Relaxed point defects in AsP3In4 (I-42m)

Each is one defect in a periodic cell, named by the atoms that it adds and removes. Nearby atoms may have rearranged, and its site needn't be the most stable one. Unless it was free, the lattice is the bulk crystal's, which may come from another functional.

One In vacancy (As6In23P18, charge -1, atomic moments summing to 1 μB), relaxed in r2SCAN:
47
Lattice="-2.9781 8.9342 5.9548 -8.9342 2.9781 -5.9548 -2.9781 -8.9342 5.9548" pbc="T T T"
P -8.975 -0.018 -2.995
In -7.494 1.516 -1.572
In -10.385 4.432 -1.572
In -10.319 -1.598 -1.456
As -5.963 0.007 -0.024
P -8.953 2.965 -0.023
P -9.088 -3.125 0.149
As -11.661 -5.712 0.295
In -7.553 -1.58 1.404
In -1.43 -1.439 1.401
In -10.417 1.515 1.514
In -4.425 1.53 1.48
In -7.488 4.434 1.485
In -10.385 7.482 1.523
P -8.969 -5.981 2.905
P -11.925 -3.018 2.884
P -5.971 -2.96 2.936
P -8.929 -0.012 2.944
P -2.981 -0.017 2.929
P -11.914 2.978 3.01
P -5.959 2.977 2.957
P -8.943 5.936 2.985
In -7.445 -4.515 4.359
In -10.487 -1.495 4.364
In -4.499 -1.461 4.405
In -7.427 1.451 4.426
In -4.499 4.502 4.431
In -7.41 7.407 4.434
In -10.531 4.566 4.515
In -4.385 -7.487 4.554
In -13.436 1.556 4.561
P -5.955 -5.949 5.908
As -8.936 -2.98 5.917
As -2.972 -2.984 5.912
P -11.915 -0.013 5.935
P -5.949 0 5.938
As -8.938 2.987 5.937
As -2.97 2.974 5.941
P -5.945 5.959 5.96
In -4.505 -4.482 7.443
In -7.41 -1.464 7.449
In -10.433 1.439 7.461
In -4.489 1.449 7.484
In -7.404 4.486 7.481
P -5.94 -2.943 8.963
P -8.888 -0.001 8.97
P -5.947 2.97 8.955

One In vacancy (As6In23P18, charge -3), relaxed in r2SCAN:
47
Lattice="-2.9781 8.9342 5.9548 -8.9342 2.9781 -5.9548 -2.9781 -8.9342 5.9548" pbc="T T T"
P -8.944 0.025 -2.985
In -7.379 1.571 -1.6
In -10.327 4.521 -1.598
In -10.296 -1.572 -1.471
As -5.982 -0.02 0.009
P -8.934 2.97 -0.05
P -9.102 -3.139 0.101
As -11.671 -5.715 0.247
In -7.571 -1.622 1.42
In -1.418 -1.425 1.408
In -10.399 1.521 1.488
In -4.413 1.508 1.485
In -7.475 4.439 1.463
In -10.389 7.509 1.509
P -9.049 -5.846 2.819
P -11.799 -3.099 2.815
P -5.99 -2.995 2.968
P -8.953 -0.033 2.954
P -2.958 -0.003 2.966
P -11.909 2.965 2.992
P -5.96 2.97 2.961
P -8.929 5.947 2.961
In -7.467 -4.624 4.366
In -10.573 -1.517 4.362
In -4.49 -1.48 4.411
In -7.449 1.445 4.428
In -4.497 4.506 4.44
In -7.41 7.423 4.437
In -10.524 4.58 4.494
In -4.4 -7.506 4.563
In -13.459 1.554 4.563
As -8.932 -2.984 5.883
As -2.986 -3.009 5.94
P -5.957 -0.008 5.939
As -8.964 2.972 5.946
P -5.932 -5.941 5.957
P -11.893 0.019 5.953
As -2.98 2.964 5.957
P -5.95 5.965 5.965
In -7.435 -1.484 7.451
In -4.507 1.456 7.496
In -7.42 4.484 7.475
In -4.456 -4.544 7.56
In -10.498 1.495 7.563
P -5.952 -2.947 8.948
P -8.896 0.001 8.945
P -5.965 2.981 8.96

One In vacancy (As6In23P18, charge -2, atomic moments summing to 0.5 μB), relaxed in r2SCAN:
47
Lattice="-2.9781 8.9342 5.9548 -8.9342 2.9781 -5.9548 -2.9781 -8.9342 5.9548" pbc="T T T"
P -8.964 0.007 -2.989
In -7.448 1.54 -1.57
In -10.347 4.499 -1.581
In -10.297 -1.592 -1.463
As -5.97 -0.014 0
P -8.952 2.969 -0.028
P -9.105 -3.155 0.129
As -11.666 -5.713 0.271
In -7.574 -1.611 1.406
In -1.424 -1.429 1.402
In -10.411 1.514 1.507
In -4.416 1.511 1.49
In -7.48 4.434 1.474
In -10.389 7.506 1.511
P -8.997 -5.919 2.897
P -11.827 -3.083 2.853
P -5.979 -2.978 2.952
P -8.946 -0.033 2.954
P -2.961 -0.01 2.96
P -11.912 2.973 2.999
P -5.959 2.97 2.962
P -8.932 5.948 2.96
In -7.447 -4.557 4.38
In -10.545 -1.507 4.368
In -4.488 -1.476 4.411
In -7.438 1.439 4.421
In -4.499 4.506 4.435
In -7.412 7.42 4.426
In -4.384 -7.505 4.546
In -13.467 1.566 4.549
In -10.532 4.593 4.49
P -5.934 -5.958 5.939
As -8.937 -2.974 5.906
As -2.976 -3.009 5.933
P -11.914 0.014 5.936
P -5.95 -0.005 5.94
As -8.949 2.99 5.924
As -2.981 2.974 5.955
P -5.952 5.968 5.96
In -7.424 -1.47 7.448
In -4.463 -4.534 7.512
In -10.471 1.483 7.478
In -4.499 1.457 7.49
In -7.413 4.487 7.472
P -5.949 -2.952 8.945
P -8.904 0.016 8.946
P -5.959 2.98 8.958

One As vacancy (As5In24P18, charge +1), relaxed in r2SCAN:
47
Lattice="-2.9781 8.9342 5.9548 -8.9342 2.9781 -5.9548 -2.9781 -8.9342 5.9548" pbc="T T T"
P -8.921 0.042 -3.028
P -5.978 2.926 -2.986
P -8.982 5.935 -2.994
In -10.411 -1.477 -1.556
In -7.505 1.507 -1.477
In -10.411 4.418 -1.494
P -8.965 -2.982 -0.052
As -5.977 -0.031 -0.002
P -2.956 2.942 0.006
P -8.967 2.968 0.029
As -5.962 5.945 -0.014
As -11.909 5.961 -0.001
P -8.952 8.969 0.024
In -1.429 -1.444 1.394
In -10.371 -4.417 1.523
In -7.508 -1.543 1.519
In -10.431 1.51 1.55
In -4.459 1.51 1.507
In -7.479 4.427 1.507
In -10.378 7.469 1.519
P -2.933 0.012 2.911
P -5.956 -2.989 2.961
P -8.946 -0.002 2.98
P -11.963 2.979 3.031
P -5.958 2.971 2.967
P -8.932 5.948 2.974
P -2.978 5.989 3.013
P -5.912 8.903 3.006
In -7.411 -4.516 4.408
In -10.472 -1.458 4.416
In -4.471 -1.459 4.392
In -7.405 1.45 4.439
In -10.444 4.488 4.434
In -4.498 4.484 4.425
In -7.418 7.396 4.443
In -4.431 -7.495 4.51
In -13.475 1.542 4.559
As -2.986 -2.963 5.944
P -5.926 -0.005 5.919
P -5.921 5.963 5.944
As -8.907 2.988 5.952
In -7.389 -1.466 7.437
In -4.507 -4.471 7.462
In -10.402 1.457 7.477
In -4.485 1.45 7.454
In -7.389 4.492 7.492
P -5.939 2.93 8.961

One As vacancy (As5In24P18, charge +3), relaxed in r2SCAN:
47
Lattice="-2.9781 8.9342 5.9548 -8.9342 2.9781 -5.9548 -2.9781 -8.9342 5.9548" pbc="T T T"
P -8.903 -0.021 -2.948
P -5.934 2.936 -2.949
P -8.975 5.977 -2.949
In -10.409 -1.514 -1.46
In -7.499 1.538 -1.468
In -10.377 4.415 -1.472
P -8.914 -2.985 -0.022
As -5.976 -0.004 -0.006
P -8.922 2.995 0.023
P -2.985 2.956 0.021
As -11.909 5.935 0.002
As -5.962 5.949 0.016
P -8.96 8.924 0.043
In -7.47 -1.5 1.53
In -10.366 1.522 1.502
In -4.481 1.499 1.504
In -7.466 4.438 1.541
In -10.413 7.42 1.525
In -10.118 -4.164 1.811
In -1.791 -1.8 1.792
P -3.011 5.927 2.943
P -5.976 8.894 2.942
P -5.949 -2.985 2.962
P -8.951 -0.002 2.979
P -2.984 0.035 2.983
P -11.902 3.011 2.965
P -5.945 2.974 2.971
P -8.933 5.953 2.985
In -4.766 -7.145 4.133
In -13.107 1.182 4.151
In -4.524 -1.459 4.441
In -7.402 1.448 4.406
In -4.474 4.444 4.444
In -7.456 7.43 4.448
In -7.402 -4.464 4.464
In -10.431 -1.449 4.474
In -10.414 4.48 4.454
As -2.98 -2.945 5.947
P -5.959 0.007 5.929
As -8.905 2.962 5.931
P -5.945 5.957 5.892
In -4.475 -4.492 7.412
In -7.392 -1.446 7.419
In -4.51 1.435 7.427
In -10.441 1.481 7.418
In -7.426 4.511 7.429
P -5.915 3 8.901

One As vacancy (As5In24P18, charge -1), relaxed in r2SCAN:
47
Lattice="-2.9781 8.9342 5.9548 -8.9342 2.9781 -5.9548 -2.9781 -8.9342 5.9548" pbc="T T T"
P -9.046 0.18 -3.2
In -10.409 -1.45 -1.641
In -7.523 1.502 -1.587
In -10.392 4.433 -1.575
P -8.911 -2.891 -0.098
As -5.963 0.014 -0.044
P -8.947 2.974 -0.028
P -2.954 3.011 0.099
In -10.298 -4.766 1.07
In -1.616 -1.162 1.107
In -7.455 -1.523 1.488
In -10.39 1.512 1.505
In -4.501 1.572 1.539
In -7.492 4.446 1.474
In -10.447 7.529 1.475
P -11.828 -3.158 2.797
P -8.918 -5.99 2.944
P -3.035 0.022 2.949
P -8.959 5.989 2.91
P -5.951 -2.999 2.978
P -8.922 -0.012 2.966
P -11.871 3.008 2.979
P -6.001 3.026 3.004
P -5.918 8.87 3.051
In -10.452 -1.563 4.342
In -7.395 -4.541 4.436
In -4.504 -1.457 4.444
In -10.418 4.55 4.412
In -4.485 4.552 4.446
In -7.436 7.339 4.445
In -7.437 1.464 4.472
In -13.272 1.857 4.831
In -4.527 -7.798 4.892
P -11.876 -0.035 5.93
As -2.992 2.964 5.933
As -8.892 -2.983 5.966
As -2.983 -2.977 5.95
P -5.957 0.002 5.964
As -8.968 2.971 5.98
P -6.016 5.878 5.999
In -7.349 -1.485 7.532
In -10.416 1.37 7.516
In -4.513 1.466 7.508
In -4.468 -4.446 7.587
In -7.406 4.367 7.582
P -5.832 -2.808 9.148
P -6.024 2.782 9.137

One As vacancy (As5In24P18, charge -3), relaxed in r2SCAN:
47
Lattice="-2.9781 8.9342 5.9548 -8.9342 2.9781 -5.9548 -2.9781 -8.9342 5.9548" pbc="T T T"
P -9.01 0.117 -3.062
P -5.915 2.947 -2.95
In -10.363 -1.526 -1.572
In -7.452 1.47 -1.533
In -10.397 4.47 -1.527
P -9.016 -3.052 0.019
As -11.914 -0.037 0.008
As -5.966 -0.036 0.045
P -2.819 2.821 0.003
P -8.917 2.97 -0.025
In -10.602 -4.965 1.247
In -1.347 -0.972 1.283
In -7.517 -1.612 1.513
In -10.376 1.506 1.484
In -4.431 1.548 1.54
In -7.493 4.461 1.493
In -10.413 7.597 1.491
P -11.843 -3.093 2.891
P -11.847 3.014 2.919
P -8.951 6.017 2.943
P -5.98 8.881 2.936
P -5.938 -3.019 3
P -8.933 -0.019 2.98
P -3.042 0.025 3.045
P -5.969 3.032 2.991
In -10.553 -1.461 4.404
In -10.462 4.556 4.423
In -7.313 -4.631 4.474
In -4.514 -1.462 4.486
In -7.427 1.473 4.451
In -4.49 4.596 4.45
In -7.391 7.384 4.468
In -13.609 2.035 4.592
P -12.038 0.145 5.844
As -8.926 -3.012 5.892
As -2.975 3.027 5.948
P -5.984 0.01 5.981
As -8.937 3.013 5.962
P -5.884 6.034 6.042
In -4.505 -4.537 7.538
In -7.438 -1.524 7.466
In -10.482 1.423 7.45
In -4.486 1.501 7.478
In -7.327 4.469 7.507
P -5.891 -2.889 8.985
P -6 2.858 9.044
In -7.212 0.902 10.614

One As vacancy (As5In24P18, charge +2, atomic moments summing to 0.4 μB), relaxed in r2SCAN:
47
Lattice="-2.9781 8.9342 5.9548 -8.9342 2.9781 -5.9548 -2.9781 -8.9342 5.9548" pbc="T T T"
P -8.903 0.002 -2.976
P -5.954 2.935 -2.971
P -8.981 5.963 -2.97
In -10.41 -1.502 -1.51
In -7.494 1.527 -1.471
In -10.388 4.421 -1.48
P -8.929 -2.977 -0.04
As -5.974 -0.018 -0.001
P -8.941 2.981 0.024
P -2.973 2.951 0.009
As -5.964 5.946 -0.009
As -11.907 5.956 -0.005
P -8.947 8.95 0.031
In -7.488 -1.522 1.529
In -10.396 1.512 1.522
In -4.47 1.511 1.503
In -7.471 4.436 1.521
In -10.392 7.449 1.514
In -1.669 -1.671 1.65
In -10.237 -4.275 1.671
P -5.952 -2.986 2.964
P -8.946 0 2.978
P -2.975 0.033 2.967
P -11.919 3.007 2.979
P -5.954 2.975 2.968
P -8.931 5.956 2.974
P -3.004 5.957 2.966
P -5.943 8.901 2.972
In -4.563 -7.346 4.348
In -13.277 1.362 4.331
In -7.404 -4.492 4.434
In -10.452 -1.451 4.441
In -4.502 -1.466 4.427
In -7.402 1.45 4.422
In -10.424 4.489 4.44
In -4.487 4.467 4.43
In -7.438 7.419 4.439
As -2.98 -2.961 5.946
P -5.945 0.001 5.928
As -8.909 2.975 5.938
P -5.954 5.945 5.911
In -4.496 -4.481 7.438
In -7.402 -1.455 7.423
In -4.497 1.451 7.434
In -10.416 1.473 7.454
In -7.417 4.491 7.469
P -5.926 2.968 8.924

One As vacancy (As5In24P18, charge -2, atomic moments summing to 0.6 μB), relaxed in r2SCAN:
47
Lattice="-2.9781 8.9342 5.9548 -8.9342 2.9781 -5.9548 -2.9781 -8.9342 5.9548" pbc="T T T"
P -8.958 0.046 -2.964
P -8.914 5.904 -2.997
P -5.941 2.929 -2.931
In -10.368 -1.558 -1.517
In -7.438 1.457 -1.465
In -10.407 4.475 -1.487
P -8.931 2.972 0.003
As -11.899 6.028 0.001
P -9.071 -3.127 0.061
As -5.972 -0.071 0.083
In -10.707 -4.882 1.428
In -1.201 -1.077 1.446
In -7.564 -1.643 1.533
In -10.4 1.503 1.499
In -4.403 1.513 1.531
In -7.487 4.457 1.507
In -10.386 7.586 1.519
P -11.891 3.009 2.936
P -5.944 -3.02 2.997
P -8.946 -0.008 2.986
P -2.993 0.018 3.039
P -5.938 3.017 2.973
P -8.938 6.007 2.971
In -10.567 -1.402 4.429
In -7.407 1.476 4.431
In -13.72 1.903 4.435
In -10.481 4.54 4.436
In -4.497 4.584 4.448
In -7.314 -4.639 4.457
In -4.501 -1.465 4.46
In -7.378 7.411 4.474
P -5.769 -6.18 5.906
As -8.954 -3.014 5.868
P -12.087 0.201 5.863
As -8.906 3.033 5.944
As -2.987 -3.018 5.958
P -5.967 0.01 5.957
P -5.815 6.103 6.032
In -7.463 -1.511 7.413
In -10.475 1.475 7.432
In -4.47 1.505 7.442
In -4.508 -4.565 7.479
In -7.316 4.545 7.463
P -5.947 -2.948 8.896
P -8.958 -0.033 8.871
P -5.961 2.931 8.957
In -7.128 1.041 10.408

One As vacancy (As5In24P18, charge -4, atomic moments summing to 0.5 μB), relaxed in r2SCAN:
47
Lattice="-2.9781 8.9342 5.9548 -8.9342 2.9781 -5.9548 -2.9781 -8.9342 5.9548" pbc="T T T"
P -8.986 0.07 -3.049
In -10.338 -1.536 -1.558
In -7.446 1.483 -1.559
In -10.403 4.461 -1.556
P -8.993 -3.049 0.03
As -11.909 -0.035 0.003
As -5.949 -0.015 0.023
P -8.925 2.966 -0.032
In -10.71 -4.902 1.163
In -1.211 -1.049 1.189
In -7.499 -1.589 1.494
In -10.401 1.528 1.502
In -4.406 1.54 1.533
In -7.486 4.444 1.486
In -10.395 7.55 1.5
P -11.857 -3.062 2.895
P -8.948 -5.941 2.951
P -5.943 -3.006 2.994
P -8.937 -0.017 2.974
P -2.984 -0.018 2.975
P -11.903 2.965 2.983
P -5.971 3.002 2.989
P -8.935 5.981 2.956
In -7.367 -4.607 4.449
In -10.547 -1.467 4.418
In -10.474 4.527 4.429
In -4.503 4.576 4.448
In -7.368 7.402 4.444
In -4.485 -1.447 4.458
In -7.433 1.46 4.461
In -4.163 -7.888 4.747
In -13.696 1.939 4.729
P -5.857 -6.044 5.949
As -8.925 -2.991 5.913
P -11.998 0.085 5.881
P -5.973 -0.001 5.98
As -8.949 2.992 5.972
As -2.983 2.998 5.95
P -5.896 6.028 6.017
In -4.528 -4.52 7.53
In -7.442 -1.496 7.497
In -10.492 1.411 7.483
In -4.487 1.481 7.506
In -7.336 4.487 7.48
P -8.913 0.012 8.941
P -5.909 -2.903 8.989
P -5.991 2.909 9.011

One P vacancy (As6In24P17, charge +1), relaxed in r2SCAN:
47
Lattice="-2.9781 8.9342 5.9548 -8.9342 2.9781 -5.9548 -2.9781 -8.9342 5.9548" pbc="T T T"
P -8.939 0.029 -2.955
P -8.908 5.923 -2.964
P -5.982 3 -2.95
In -10.389 -1.523 -1.52
In -7.537 1.593 -1.459
In -10.321 4.37 -1.472
P -8.926 -2.962 0.001
As -11.876 0.021 -0.002
As -5.974 0.036 0.017
As -11.892 5.921 -0.003
As -6.005 5.932 -0.03
In -10.376 -4.434 1.491
In -7.462 -1.521 1.522
In -1.507 -1.527 1.479
In -4.393 1.53 1.519
In -10.337 1.575 1.481
In -7.536 4.382 1.472
In -10.398 7.497 1.505
P -11.892 3.006 2.946
P -5.951 -2.979 2.982
P -8.914 0.027 2.958
P -2.944 -0.025 2.998
P -5.984 2.931 2.961
P -8.981 5.934 2.955
P -2.984 5.947 2.966
P -5.971 8.933 2.98
In -4.491 -7.416 4.433
In -7.404 -4.495 4.445
In -4.502 -1.464 4.447
In -10.469 -1.429 4.416
In -13.357 1.457 4.407
In -4.511 4.483 4.403
In -7.43 7.403 4.409
In -7.427 1.449 4.481
In -10.466 4.494 4.467
P -11.922 0.013 5.942
As -14.87 2.98 5.924
P -5.968 5.944 5.942
P -5.927 -5.942 5.951
P -5.98 -0.033 5.963
As -8.961 2.971 5.984
In -4.48 -4.501 7.493
In -7.454 -1.484 7.477
In -10.488 1.445 7.494
In -4.524 1.453 7.46
In -7.419 4.493 7.469
P -5.955 2.983 8.925

One P vacancy (As6In24P17, charge +3), relaxed in r2SCAN:
47
Lattice="-2.9781 8.9342 5.9548 -8.9342 2.9781 -5.9548 -2.9781 -8.9342 5.9548" pbc="T T T"
P -8.931 -0.032 -2.979
P -5.977 2.949 -2.93
In -10.402 -1.56 -1.557
In -7.509 1.458 -1.5
In -10.722 4.116 -1.206
P -8.903 -2.942 -0.022
As -11.851 0.02 -0.027
As -5.955 -0.002 0.002
P -8.909 2.946 0.03
P -3.015 2.94 -0.036
As -5.921 5.9 0.03
P -8.969 8.979 0.028
In -10.086 -4.759 1.181
In -1.506 -1.586 1.524
In -7.429 -1.537 1.523
In -4.484 1.536 1.518
In -7.509 4.455 1.546
In -10.359 7.462 1.548
In -10.401 1.527 1.578
P -3.001 -0.027 2.912
P -5.935 -3.002 2.956
P -8.879 0.02 2.954
P -11.909 3.016 2.97
P -5.968 2.992 2.961
P -8.909 5.983 2.995
P -3.005 5.981 3.007
P -5.956 8.94 2.991
In -4.48 -7.386 4.395
In -7.405 -4.488 4.381
In -4.521 -1.469 4.417
In -13.346 1.486 4.397
In -10.414 4.509 4.421
In -4.548 4.497 4.422
In -7.381 1.496 4.46
In -7.394 7.431 4.465
In -10.119 -1.136 4.775
P -5.942 -0.002 5.939
P -5.949 5.956 5.945
As -3.037 8.901 5.923
As -8.946 2.978 5.951
As -2.989 3.04 5.957
In -4.817 -4.173 7.132
In -7.405 4.493 7.429
In -7.412 -1.405 7.48
In -10.425 1.471 7.501
In -4.513 1.463 7.459
P -5.96 2.984 8.899

One P vacancy (As6In24P17, charge -1), relaxed in r2SCAN:
47
Lattice="-2.9781 8.9342 5.9548 -8.9342 2.9781 -5.9548 -2.9781 -8.9342 5.9548" pbc="T T T"
P -8.956 -0.013 -3.085
In -7.85 1.877 -1.663
In -10.07 4.069 -1.671
In -10.384 -1.424 -1.502
As -6.143 0.232 -0.116
As -11.745 5.706 -0.104
P -8.909 -2.879 0.011
P -8.951 8.897 -0.006
As -11.692 0.23 0.095
As -6.168 5.721 0.106
In -1.584 -1.564 1.435
In -4.445 1.571 1.434
In -10.346 -4.379 1.461
In -7.428 -1.412 1.523
In -10.422 7.394 1.463
In -7.839 4.039 1.642
In -10.015 1.88 1.662
P -8.93 -5.931 2.919
P -11.895 -2.973 2.924
P -3.025 -0.012 2.877
P -5.946 -2.935 2.998
P -5.94 2.901 3.034
P -2.977 5.918 2.997
P -8.971 5.956 2.999
P -5.977 8.929 2.984
P -8.914 -0.026 3.072
P -11.913 3.004 3.052
In -4.478 -7.397 4.415
In -7.463 -4.465 4.437
In -7.515 7.484 4.446
In -10.455 -1.533 4.477
In -4.444 -1.443 4.479
In -7.359 1.381 4.53
In -13.377 1.453 4.453
In -4.432 4.381 4.454
In -10.481 4.547 4.502
P -5.9 -5.873 5.917
P -5.999 5.919 5.876
As -2.984 -8.92 5.951
As -8.932 2.968 5.961
P -5.98 -0.104 6.058
In -4.393 -4.392 7.431
In -7.536 -1.605 7.497
In -10.471 1.437 7.451
In -4.467 1.437 7.481
In -7.429 4.504 7.477
P -5.919 3.018 8.93

One P vacancy (As6In24P17, charge -3), relaxed in r2SCAN:
47
Lattice="-2.9781 8.9342 5.9548 -8.9342 2.9781 -5.9548 -2.9781 -8.9342 5.9548" pbc="T T T"
P -8.869 0.083 -2.933
P -8.98 5.848 -2.885
In -10.392 -1.412 -1.499
In -7.695 2.081 -1.398
In -10.166 3.866 -1.358
As -6.088 0.136 -0.137
P -8.933 -2.922 -0.009
As -0.029 0.008 0.031
As -11.76 5.803 -0.017
P -8.935 8.9 0.01
As -11.838 0.083 0.118
As -6.052 5.879 0.054
In -10.226 2.05 1.327
In -7.668 3.914 1.285
In -10.379 -4.384 1.517
In -1.544 -1.585 1.518
In -7.492 -1.4 1.491
In -4.474 1.481 1.476
In -10.398 7.435 1.571
P -8.867 -5.912 2.911
P -3.021 -0.05 2.921
P -9.012 0.102 2.91
P -8.867 5.841 2.894
P -5.976 -2.921 2.951
P -5.911 2.938 3.01
P -2.97 5.922 3.002
P -5.951 8.918 2.982
P -11.981 3.005 3.051
In -7.436 -4.431 4.435
In -10.43 -1.473 4.399
In -7.391 1.399 4.42
In -10.463 4.538 4.43
In -7.494 7.394 4.406
In -4.509 -7.4 4.453
In -4.465 -1.496 4.473
In -13.387 1.453 4.487
In -4.422 4.387 4.479
As -8.92 2.967 5.926
P -5.957 5.922 5.914
P -5.968 -5.926 5.952
P -5.952 -0.028 5.99
In -10.441 1.445 7.442
In -4.438 -4.531 7.498
In -7.441 -1.529 7.457
In -4.494 1.492 7.493
In -7.444 4.515 7.458
P -5.97 3.036 8.95

One P vacancy (As6In24P17, charge +2, atomic moments summing to 0.4 μB), relaxed in r2SCAN:
47
Lattice="-2.9781 8.9342 5.9548 -8.9342 2.9781 -5.9548 -2.9781 -8.9342 5.9548" pbc="T T T"
P -8.93 -0.01 -2.982
P -5.968 2.978 -2.941
In -10.391 -1.537 -1.543
In -7.486 1.487 -1.508
In -10.582 4.265 -1.363
P -8.927 -2.952 -0.005
As -11.875 -0.008 -0.007
As -5.954 -0.002 -0.005
P -2.983 2.947 -0.011
P -8.909 2.975 -0.001
As -5.942 5.905 0.014
P -8.976 8.964 0.008
In -10.271 -4.574 1.369
In -1.514 -1.562 1.508
In -7.444 -1.532 1.51
In -10.407 1.542 1.519
In -4.463 1.523 1.508
In -7.503 4.442 1.547
In -10.374 7.469 1.542
P -8.902 0.027 2.931
P -2.999 -0.03 2.931
P -5.937 -2.99 2.961
P -11.912 3.002 2.964
P -5.961 2.98 2.968
P -8.932 5.968 2.998
P -2.983 5.958 2.99
In -4.491 -7.401 4.4
In -7.383 -4.49 4.417
In -4.511 -1.479 4.447
In -13.363 1.489 4.411
In -10.448 4.495 4.442
In -4.532 4.506 4.427
In -7.403 7.427 4.448
In -7.399 1.478 4.452
In -10.233 -1.239 4.643
P -5.949 -0.003 5.937
As -8.939 2.98 5.949
As -2.982 3.031 5.948
P -5.958 5.958 5.941
As -3.022 8.923 5.937
In -4.597 -4.403 7.36
In -4.502 1.456 7.447
In -7.403 4.495 7.443
In -7.409 -1.435 7.457
In -10.446 1.474 7.467
P -8.939 0.002 8.92
P -5.948 2.981 8.902

One P vacancy (As6In24P17, charge -2, atomic moments summing to 0.6 μB), relaxed in r2SCAN:
47
Lattice="-2.9781 8.9342 5.9548 -8.9342 2.9781 -5.9548 -2.9781 -8.9342 5.9548" pbc="T T T"
P -8.934 0.016 -3.027
P -8.933 5.942 -2.983
In -7.837 1.949 -1.562
In -10.077 4.03 -1.586
In -10.397 -1.431 -1.498
As -6.145 0.207 -0.113
As -11.73 5.736 -0.069
P -8.919 -2.904 0.002
As -0.016 0.009 0.011
P -8.941 8.897 0.007
As -11.768 0.151 0.103
As -6.096 5.797 0.094
In -10.362 -4.382 1.485
In -1.576 -1.566 1.469
In -7.458 -1.417 1.516
In -4.476 1.548 1.46
In -10.076 1.896 1.517
In -7.79 4.012 1.458
In -10.405 7.409 1.514
P -8.92 -5.924 2.933
P -3.025 -0.016 2.898
P -5.951 -2.934 2.976
P -8.945 0.012 3.023
P -5.946 2.935 3.023
P -8.922 5.91 2.965
P -2.976 5.923 3.003
P -5.968 8.926 2.987
P -11.922 2.986 3.05
In -4.49 -7.4 4.429
In -7.452 -4.445 4.436
In -7.518 7.461 4.435
In -10.429 -1.508 4.463
In -4.448 -1.464 4.476
In -7.367 1.393 4.49
In -13.375 1.451 4.468
In -4.428 4.381 4.463
In -10.469 4.538 4.472
P -5.94 -5.906 5.928
P -5.985 5.925 5.891
P -5.953 -0.062 6.028
As -8.929 2.965 5.957
In -4.434 -4.45 7.444
In -7.485 -1.56 7.475
In -10.465 1.444 7.457
In -4.453 1.445 7.489
In -7.427 4.505 7.47
P -5.932 3.011 8.931

One P vacancy (As6In24P17, charge -4, atomic moments summing to 0.6 μB), relaxed in r2SCAN:
47
Lattice="-2.9781 8.9342 5.9548 -8.9342 2.9781 -5.9548 -2.9781 -8.9342 5.9548" pbc="T T T"
P -5.951 2.97 -2.979
P -8.89 0.064 -2.933
P -8.973 5.897 -2.907
In -10.407 -1.431 -1.498
In -7.789 1.976 -1.268
In -10.09 3.988 -1.263
As -6.05 0.082 -0.101
P -8.943 -2.952 -0.007
As -0.018 -0.002 0.03
P -3.004 2.985 0.002
As -11.811 5.873 -0.036
P -8.927 8.907 0.004
As -11.86 0.071 0.099
As -6.022 5.88 0.069
In -10.102 1.959 1.231
In -7.775 3.985 1.209
In -10.383 -4.402 1.549
In -1.551 -1.56 1.545
In -7.48 -1.443 1.498
In -4.483 1.471 1.512
In -10.418 7.452 1.558
P -8.987 0.058 2.926
P -8.88 5.878 2.902
P -5.964 -2.953 2.964
P -2.972 0.009 2.971
P -11.919 2.965 2.98
P -5.966 2.988 2.956
P -2.974 5.94 2.998
P -5.952 8.918 2.971
In -7.45 -4.46 4.438
In -10.403 -1.485 4.418
In -4.445 -1.479 4.448
In -7.382 1.417 4.396
In -10.469 4.532 4.401
In -7.486 7.396 4.423
In -4.513 -7.415 4.459
In -13.358 1.469 4.458
In -4.472 4.414 4.454
As -8.927 2.966 5.919
P -5.957 5.94 5.934
P -5.93 -0.002 5.967
In -7.417 -1.502 7.433
In -4.456 -4.522 7.477
In -10.463 1.469 7.46
In -4.46 1.492 7.482
In -7.437 4.501 7.453
P -5.97 3.007 8.948

One interstitial In atom (As6In25P18, charge +1), relaxed in r2SCAN:
49
Lattice="-2.9781 8.9342 5.9548 -8.9342 2.9781 -5.9548 -2.9781 -8.9342 5.9548" pbc="T T T"
P -8.922 0.006 -2.995
P -5.966 2.982 -2.974
P -8.964 5.931 -2.997
In -10.378 -1.518 -1.563
In -7.468 1.505 -1.518
In -10.384 4.399 -1.524
P -8.971 -3.011 -0.042
As -5.955 -0.011 0
P -8.915 2.967 -0.005
P -2.991 2.978 -0.006
As -11.887 5.925 0.009
As -5.996 5.964 0.047
P -8.922 8.902 0.037
In -7.53 -1.534 1.431
In -10.405 1.474 1.413
In -10.399 -4.449 1.515
In -1.522 -1.525 1.503
In -4.441 1.519 1.508
In -7.493 4.424 1.548
In -10.384 7.458 1.542
In -4.625 -4.234 1.717
P -9.087 -0.136 2.858
P -2.984 -0.006 2.959
P -5.938 2.984 3.003
P -8.925 5.956 3.004
P -5.944 8.939 2.996
P -6.136 -2.843 3.113
P -11.729 2.846 3.105
In -7.604 1.306 4.246
In -4.28 4.677 4.271
In -4.491 -7.4 4.449
In -7.492 -4.513 4.51
In -10.521 -1.521 4.462
In -4.52 -1.386 4.454
In -13.326 1.448 4.516
In -10.395 4.522 4.493
In -7.394 7.417 4.451
As -2.997 -2.983 5.856
P -5.96 0.087 5.953
As -8.924 2.978 5.999
In -5.946 2.996 5.975
P -5.95 5.927 5.955
In -4.451 -4.513 7.398
In -7.432 -1.392 7.424
In -10.461 1.447 7.503
In -4.309 1.268 7.677
P -5.803 -2.833 8.783
P -5.964 2.983 8.902
As -5.958 -0.003 11.901
